Relaxed structures from a DFT study of these cases:
- the reaction Zr* + F* + HCl(g) → ZrCl* + HF(g) at a top Zr atom (originally bonded to 6 F) on β-ZrF4(-111)
- the reaction ZrCl* + 3 F* → Zr vacancy + ZrF3Cl(g) at a top Zr atom (originally bonded to 6 F) on β-ZrF4(-111)
- the reaction Zr* + 4 F* → Zr vacancy + ZrF4(g) at a top Zr atom (originally bonded to 6 F) on β-ZrF4(-111)
- the reaction Zr* + 4 F* + HCl(g) → Zr vacancy + ZrF3Cl(g) + HF(g) at a top Zr atom (originally bonded to 6 F) on β-ZrF4(-111)
- the etch reaction ZrF4(s) + HCl(g) → ZrF3Cl(g) + HF(g) of bulk ZrF4 (C2/c)
- the reaction Zr* + F* + SiCl4(g) → ZrCl* + SiFCl3(g) at a top Zr atom (originally bonded to 6 F) on β-ZrF4(-111)
- the reaction Zr* + 4 F* + SiCl4(g) → Zr vacancy + ZrF3Cl(g) + SiFCl3(g) at a top Zr atom (originally bonded to 6 F) on β-ZrF4(-111)
- a top Zr atom (originally bonded to 6 F) carrying 1 Cl (the surface has 1 F fewer) on β-ZrF4(-111)

They can include metastable forms and reference structures, such as a clean host or a free molecule. Learned potentials proposed many of the starting structures, and made any amorphous part.

A slab (ClF107Zr27), relaxed in r2SCAN+rVV10 with the first 40 atoms held:
135
Lattice="12.5928 0 0 -5.6259 14.2797 0 0 0 30" pbc="T T F"
F 6.562 5.092 6
F 6.148 13.282 6.018
F -0.37 8.184 6.238
F 1.135 10.67 6.421
F 6.27 8.835 6.526
F -0.159 4.394 6.559
F 0.443 13.901 6.705
F 3.51 0.959 6.776
F 0.489 1.557 6.794
F 4.364 11.042 6.801
F -3.847 11.376 6.829
F 8.179 2.036 6.931
F 2.119 6.652 6.933
F -2.265 6.295 7.135
F 5.268 2.695 7.272
Zr 12.093 0.12 7.498
Zr 0.02 9.569 7.461
F -1.667 10.677 7.642
F 10.385 1.208 7.726
Zr 5.885 4.556 7.659
F 4.163 5.598 7.713
Zr 5.387 9.849 7.846
Zr 4.942 0.502 7.925
Zr -1.109 5.087 8.024
F 9.955 3.728 8.215
F 3.912 8.376 8.154
F -2.123 13.208 8.306
F -4.617 13.315 8.34
F 6.993 10.913 8.529
F 7.528 3.866 8.616
F 1.436 8.527 8.563
Zr -3.421 11.593 8.655
F 5.202 13.104 8.728
Zr 8.681 2.07 8.759
F 0.542 6.084 8.799
Zr 2.582 6.747 8.757
F -1.248 8.412 8.835
F 6.688 1.378 8.873
F 6.454 6.139 8.859
F 0.396 10.797 9.154
F 6.278 8.593 9.333
F -0.285 3.622 9.377
F -3.406 9.603 9.399
F 8.81 0.095 9.461
F -0.171 0.952 9.476
F 4.397 10.833 9.532
F 0.053 13.415 9.464
F 4.041 1.564 9.569
F 5.016 3.988 9.57
F 2.644 4.789 9.673
F -1.963 6.072 9.757
F 4.332 6.816 10.072
F 8.293 7.266 10.134
F 10.353 2.156 10.178
F -1.765 11.545 10.171
F 2.147 12.142 10.179
F 1.725 2.5 10.376
Zr -2.417 7.991 10.415
Zr 4.073 12.692 10.381
F -4.276 12.041 10.611
Zr 6.247 7.141 10.719
F 7.937 2.639 10.807
Zr 3.616 3.17 10.764
F 1.871 7.261 10.809
Zr 0.132 11.92 10.833
Zr -0.319 2.309 10.963
F -0.483 7.876 11.144
F 5.954 12.771 11.115
F 6.802 5.166 11.225
F 0.792 9.946 11.436
F 5.643 8.987 11.598
F 5.589 2.812 11.654
F -0.846 4.257 11.727
F -2.521 9.366 11.829
F -0.491 13.797 11.846
F 0.296 0.48 11.871
F 3.734 14.074 11.893
F 4.012 11.326 11.988
F 9.231 4.307 12.13
F 3.515 4.63 12.135
F -2.543 6.71 12.133
F 3.455 1.715 12.193
F 3.119 8.945 12.189
F -3.105 13.621 12.309
F 5.051 6.668 12.42
F 7.464 7.399 12.406
F 10.873 1.94 12.521
Zr 7.284 3.627 12.487
Zr 1.074 8.191 12.488
F -1.004 11.433 12.528
F 1.443 12.138 12.489
Zr 7.556 12.767 12.515
F 0.912 2.778 12.655
F 6.292 11.143 13.11
F -3.759 11.179 13.082
F -0.125 6.521 13.193
Zr -1.761 5.156 13.328
Zr 4.73 9.732 13.264
F 8.16 2.01 13.411
F 2.329 6.721 13.388
Zr 4.101 0.045 13.523
F -0.715 8.902 13.554
F 5.58 13.565 13.583
F 5.543 4.236 13.656
F 7.787 5.186 13.838
Zr 9.902 0.72 13.872
F 1.593 9.681 13.935
Zr 4.066 5.74 14.037
Zr -2.105 10.397 14.001
F 9.119 8.755 14.101
F 5.098 1.517 14.225
F 6.463 8.9 14.224
F 4.104 8.178 14.349
F -4.714 13.258 14.316
F 2.891 13.495 14.274
F 10.111 3.702 14.385
F 2.734 4.02 14.386
F -0.091 4.355 14.433
F 0.261 13.392 14.357
F 2.478 1.148 14.505
Zr 7.788 7.24 14.505
F 3.646 10.969 14.486
F -2.131 12.646 14.478
F 9.799 6.374 14.638
Zr 1.593 11.783 14.553
F -0.48 1.568 14.667
Zr 1.146 2.703 14.748
F 5.9 6.441 14.843
F -0.24 10.978 14.951
F 9.696 1.11 15.69
F 3.579 5.927 15.839
F -2.589 10.375 15.816
F 7.901 7.471 16.359
F 1.906 11.961 16.393
Cl 1.265 2.942 17.062

A slab (ClF107Zr27), relaxed in r2SCAN+rVV10 with the first 40 atoms held:
135
Lattice="12.5928 0 0 -5.6259 14.2797 0 0 0 30" pbc="T T F"
F 6.562 5.092 6
F 6.148 13.282 6.018
F -0.37 8.184 6.238
F 1.135 10.67 6.421
F 6.27 8.835 6.526
F -0.159 4.394 6.559
F 0.443 13.901 6.705
F 3.51 0.959 6.776
F 0.489 1.557 6.794
F 4.364 11.042 6.801
F -3.847 11.376 6.829
F 8.179 2.036 6.931
F 2.119 6.652 6.933
F -2.265 6.295 7.135
F 5.268 2.695 7.272
Zr 12.093 0.12 7.498
Zr 0.02 9.569 7.461
F -1.667 10.677 7.642
F 10.385 1.208 7.726
Zr 5.885 4.556 7.659
F 4.163 5.598 7.713
Zr 5.387 9.849 7.846
Zr 4.942 0.502 7.925
Zr -1.109 5.087 8.024
F 9.955 3.728 8.215
F 3.912 8.376 8.154
F -2.123 13.208 8.306
F -4.617 13.315 8.34
F 6.993 10.913 8.529
F 7.528 3.866 8.616
F 1.436 8.527 8.563
Zr -3.421 11.593 8.655
F 5.202 13.104 8.728
Zr 8.681 2.07 8.759
F 0.542 6.084 8.799
Zr 2.582 6.747 8.757
F -1.248 8.412 8.835
F 6.688 1.378 8.873
F 6.454 6.139 8.859
F 0.396 10.797 9.154
F 6.301 8.598 9.315
F 8.806 0.087 9.446
F -0.326 3.633 9.423
F -3.408 9.6 9.391
F -0.152 0.994 9.467
F 4.38 10.83 9.529
F 0.044 13.416 9.472
F 4.008 1.58 9.558
F 5.025 3.993 9.568
F 2.65 4.788 9.657
F -1.964 6.06 9.758
F 4.339 6.825 10.071
F 8.303 7.251 10.107
F 10.344 2.121 10.23
F -1.772 11.54 10.171
F 2.135 12.143 10.191
Zr -2.419 7.982 10.41
Zr 4.063 12.685 10.372
F 1.699 2.567 10.481
F -4.275 12.053 10.608
Zr 6.262 7.153 10.703
F 7.939 2.669 10.773
Zr 3.629 3.184 10.773
F 1.873 7.26 10.804
Zr 0.12 11.913 10.838
Zr -0.341 2.299 11.009
F -0.489 7.828 11.143
F 5.939 12.747 11.101
F 6.837 5.185 11.205
F 0.755 9.921 11.431
F 5.598 2.819 11.644
F 5.624 9.001 11.563
F 0.262 0.451 11.846
F -0.799 4.243 11.791
F -2.518 9.363 11.808
F -0.491 13.791 11.854
F 3.684 14.08 11.881
F 4.004 11.329 11.996
F 9.274 4.267 12.146
F 3.565 4.68 12.098
F -2.55 6.693 12.137
F 3.466 1.736 12.213
F 3.099 8.954 12.199
F -3.121 13.649 12.333
F 5.102 6.692 12.41
F 7.485 7.449 12.382
Zr 7.294 3.646 12.468
Zr 1.055 8.172 12.485
F -1.022 11.436 12.533
F 1.418 12.078 12.497
Zr 7.539 12.761 12.511
F 10.882 1.912 12.626
F 0.849 2.663 12.783
F 6.291 11.122 13.092
F -3.76 11.184 13.056
F -0.127 6.527 13.229
Zr 4.731 9.723 13.247
F 8.127 1.992 13.321
Zr -1.76 5.163 13.359
F 2.326 6.707 13.368
Zr 4.108 0.046 13.534
F -0.745 8.901 13.539
F 5.533 13.523 13.545
F 5.58 4.27 13.632
F 7.823 5.226 13.797
Zr 9.793 0.649 13.862
Zr 4.102 5.8 14.03
F 1.558 9.629 13.958
Zr -2.123 10.403 14.004
F 9.109 8.777 14.07
F 5.156 1.5 14.2
F 6.451 8.9 14.214
F 2.888 13.337 14.223
F 2.844 4.055 14.326
F 4.117 8.115 14.312
F -4.734 13.229 14.315
F 0.257 13.349 14.368
F 10.095 3.774 14.463
F -0.053 4.368 14.48
Zr 7.806 7.256 14.49
F 3.628 10.88 14.503
F -2.142 12.649 14.484
F 2.546 1.183 14.57
Zr 1.562 11.716 14.565
F 9.82 6.42 14.652
Zr 1.28 2.804 14.83
F 5.937 6.44 14.863
F -0.279 10.941 14.98
Cl 11.976 1.369 15.415
F 9.167 1.106 15.579
F 3.592 5.944 15.831
F -2.648 10.388 15.809
F 7.922 7.522 16.339
F 1.897 11.896 16.401
F 1.607 3.194 16.637

A slab (ClF107Zr27), relaxed in r2SCAN+rVV10 with the first 40 atoms held:
135
Lattice="12.5928 0 0 -5.6259 14.2797 0 0 0 30" pbc="T T F"
F 6.562 5.092 6
F 6.148 13.282 6.018
F -0.37 8.184 6.238
F 1.135 10.67 6.421
F 6.27 8.835 6.526
F -0.159 4.394 6.559
F 0.443 13.901 6.705
F 3.51 0.959 6.776
F 0.489 1.557 6.794
F 4.364 11.042 6.801
F -3.847 11.376 6.829
F 8.179 2.036 6.931
F 2.119 6.652 6.933
F -2.265 6.295 7.135
F 5.268 2.695 7.272
Zr 12.093 0.12 7.498
Zr 0.02 9.569 7.461
F -1.667 10.677 7.642
F 10.385 1.208 7.726
Zr 5.885 4.556 7.659
F 4.163 5.598 7.713
Zr 5.387 9.849 7.846
Zr 4.942 0.502 7.925
Zr -1.109 5.087 8.024
F 9.955 3.728 8.215
F 3.912 8.376 8.154
F -2.123 13.208 8.306
F -4.617 13.315 8.34
F 6.993 10.913 8.529
F 7.528 3.866 8.616
F 1.436 8.527 8.563
Zr -3.421 11.593 8.655
F 5.202 13.104 8.728
Zr 8.681 2.07 8.759
F 0.542 6.084 8.799
Zr 2.582 6.747 8.757
F -1.248 8.412 8.835
F 6.688 1.378 8.873
F 6.454 6.139 8.859
F 0.396 10.797 9.154
F 6.274 8.585 9.324
F -0.284 3.623 9.389
F -3.418 9.605 9.387
F 0.07 13.395 9.429
F 8.818 0.1 9.473
F -0.176 0.959 9.486
F 4.413 10.836 9.542
F 4.026 1.554 9.597
F 4.992 3.984 9.558
F 2.639 4.785 9.685
F -1.962 6.081 9.762
F 4.329 6.815 10.068
F 8.285 7.268 10.132
F 10.346 2.166 10.185
F -1.756 11.543 10.164
F 2.164 12.138 10.178
Zr -2.427 8.008 10.404
Zr 4.087 12.698 10.391
F 1.714 2.51 10.452
F -4.255 12.07 10.616
Zr 6.245 7.135 10.718
F 7.913 2.627 10.817
Zr 3.614 3.174 10.791
F 1.867 7.252 10.803
Zr 0.152 11.912 10.821
Zr -0.329 2.311 10.984
F -0.491 7.921 11.116
F 5.967 12.796 11.125
F 6.777 5.159 11.235
F 0.837 9.948 11.423
F 5.564 2.836 11.628
F 5.673 8.996 11.587
F -0.88 4.252 11.725
F -2.526 9.381 11.816
F -0.439 13.781 11.79
F 0.338 0.493 11.881
F 3.734 14.062 11.91
F 4.023 11.326 11.997
F 9.187 4.334 12.086
F -2.586 6.752 12.126
F 3.494 4.635 12.158
F 3.147 8.933 12.176
F 3.438 1.74 12.287
F 5.039 6.682 12.413
F 7.454 7.39 12.412
F -3.055 13.65 12.359
F 10.874 1.911 12.523
Zr 7.258 3.612 12.5
Zr 1.069 8.189 12.47
F -0.973 11.414 12.506
F 1.458 12.128 12.499
Zr -5.013 12.781 12.523
F 0.84 2.803 12.746
F -0.149 6.529 13.095
F -3.746 11.186 13.067
F 6.302 11.156 13.099
Zr 4.747 9.725 13.249
Zr -1.824 5.189 13.284
F 8.186 2.013 13.403
F 2.303 6.74 13.405
Zr 4.222 0.027 13.499
F -0.706 8.902 13.538
F 5.611 13.598 13.597
F 5.514 4.257 13.66
F 7.786 5.177 13.842
Zr 9.896 0.719 13.892
F 5.418 1.482 13.918
F 1.623 9.656 13.928
Zr 4.057 5.785 14.049
Zr -2.09 10.406 13.996
F 9.114 8.769 14.089
F 6.464 8.914 14.221
F 10.084 3.7 14.324
F 4.114 8.154 14.337
F -4.696 13.233 14.332
F 2.921 13.463 14.287
F 2.636 4.136 14.423
F -2.063 12.592 14.43
F 0.298 13.363 14.385
F -0.194 4.527 14.467
Zr 7.791 7.252 14.507
F 3.676 10.941 14.501
F 9.787 6.392 14.643
Zr 1.631 11.742 14.556
F -0.535 1.644 14.741
F 5.914 6.453 14.839
Zr 1.01 2.895 14.85
F -0.202 10.946 14.945
Cl 2.719 1.106 15.324
F 9.649 1.115 15.705
F -2.56 10.359 15.814
F 3.626 5.951 15.868
F 7.896 7.505 16.359
F 1.929 11.929 16.398
F 0.875 3.321 16.673

A slab (ClF107Zr27), relaxed in r2SCAN+rVV10 with the first 40 atoms held:
135
Lattice="12.5928 0 0 -5.6259 14.2797 0 0 0 30" pbc="T T F"
F 6.562 5.092 6
F 6.148 13.282 6.018
F -0.37 8.184 6.238
F 1.135 10.67 6.421
F 6.27 8.835 6.526
F -0.159 4.394 6.559
F 0.443 13.901 6.705
F 3.51 0.959 6.776
F 0.489 1.557 6.794
F 4.364 11.042 6.801
F -3.847 11.376 6.829
F 8.179 2.036 6.931
F 2.119 6.652 6.933
F -2.265 6.295 7.135
F 5.268 2.695 7.272
Zr 12.093 0.12 7.498
Zr 0.02 9.569 7.461
F -1.667 10.677 7.642
F 10.385 1.208 7.726
Zr 5.885 4.556 7.659
F 4.163 5.598 7.713
Zr 5.387 9.849 7.846
Zr 4.942 0.502 7.925
Zr -1.109 5.087 8.024
F 9.955 3.728 8.215
F 3.912 8.376 8.154
F -2.123 13.208 8.306
F -4.617 13.315 8.34
F 6.993 10.913 8.529
F 7.528 3.866 8.616
F 1.436 8.527 8.563
Zr -3.421 11.593 8.655
F 5.202 13.104 8.728
Zr 8.681 2.07 8.759
F 0.542 6.084 8.799
Zr 2.582 6.747 8.757
F -1.248 8.412 8.835
F 6.688 1.378 8.873
F 6.454 6.139 8.859
F 0.396 10.797 9.154
F 6.214 8.548 9.383
F -3.39 9.605 9.439
F 0.083 13.398 9.416
F 8.828 0.111 9.488
F -0.279 0.996 9.498
F 3.928 1.539 9.518
F -0.332 3.731 9.493
F 4.863 3.997 9.455
F 4.429 10.844 9.555
F 2.538 4.799 9.677
F -1.979 6.095 9.765
F 4.326 6.766 10.076
F 10.299 2.236 10.213
F -1.745 11.556 10.168
F 2.176 12.147 10.171
F 1.634 2.458 10.305
F 8.284 7.275 10.284
Zr 4.102 12.715 10.387
Zr -2.39 7.99 10.456
F -4.245 12.072 10.621
Zr 3.488 3.178 10.675
F 7.909 2.5 10.825
Zr 6.246 7.036 10.778
F 1.901 7.286 10.796
Zr 0.169 11.925 10.81
Zr -0.375 2.371 11.019
F -0.458 8.02 11.11
F 5.986 12.855 11.107
F 5.435 2.688 11.31
F 6.568 5.03 11.262
F 0.892 9.998 11.44
F 5.741 8.934 11.688
F -0.425 13.814 11.766
F 0.396 0.522 11.867
F -1.066 4.186 11.924
F -2.535 9.37 11.89
F 3.748 14.021 11.94
F 4.017 11.351 11.995
F 3.552 4.575 12.122
F 3.401 1.75 12.187
F -2.455 6.698 12.216
F 3.18 8.954 12.184
F -2.962 13.639 12.265
F 4.971 6.682 12.436
F 10.9 1.813 12.536
Zr 6.991 3.181 12.489
Zr 1.131 8.212 12.471
F -0.963 11.439 12.498
F 1.458 12.2 12.502
Zr -4.976 12.827 12.494
F 0.976 2.844 12.63
F 7.397 7.251 12.581
F 8.502 4.354 12.724
F 0.1 6.461 12.89
F 6.35 11.197 12.999
F -3.713 11.224 13.128
Zr 4.756 9.807 13.236
Zr 4.207 0.124 13.428
F 8.252 1.817 13.435
F 5.663 1.632 13.548
F 2.419 6.782 13.461
F -0.627 8.897 13.539
Zr -1.649 5.363 13.644
F 5.664 13.533 13.608
F 5.63 4.235 13.67
Zr 9.968 0.676 13.936
F 1.662 9.739 13.935
Zr 4.097 5.746 14.046
Zr -2.034 10.417 13.97
F -3.293 8.702 14.184
F 6.505 9.158 14.313
F -4.574 13.42 14.254
F 10.342 3.678 14.396
F 2.907 4.026 14.428
F 4.239 8.248 14.358
F -2.02 12.762 14.396
F 0.312 13.507 14.364
F 2.949 13.481 14.356
F 0.178 4.386 14.499
F 8.987 5.993 14.52
F 3.693 11.023 14.508
F 2.84 1.263 14.564
F -0.313 1.552 14.649
Zr 1.637 11.81 14.552
Zr 1.263 2.716 14.74
Zr 7.714 7.524 14.669
F 6.037 6.372 14.797
F -0.216 11.025 14.919
F -1.229 6.502 15.101
F 9.866 1.076 15.762
F -2.614 10.533 15.755
F 3.718 6.004 15.864
F 1.875 11.967 16.406
F 7.79 7.789 16.526
Cl 1.428 2.834 17.059
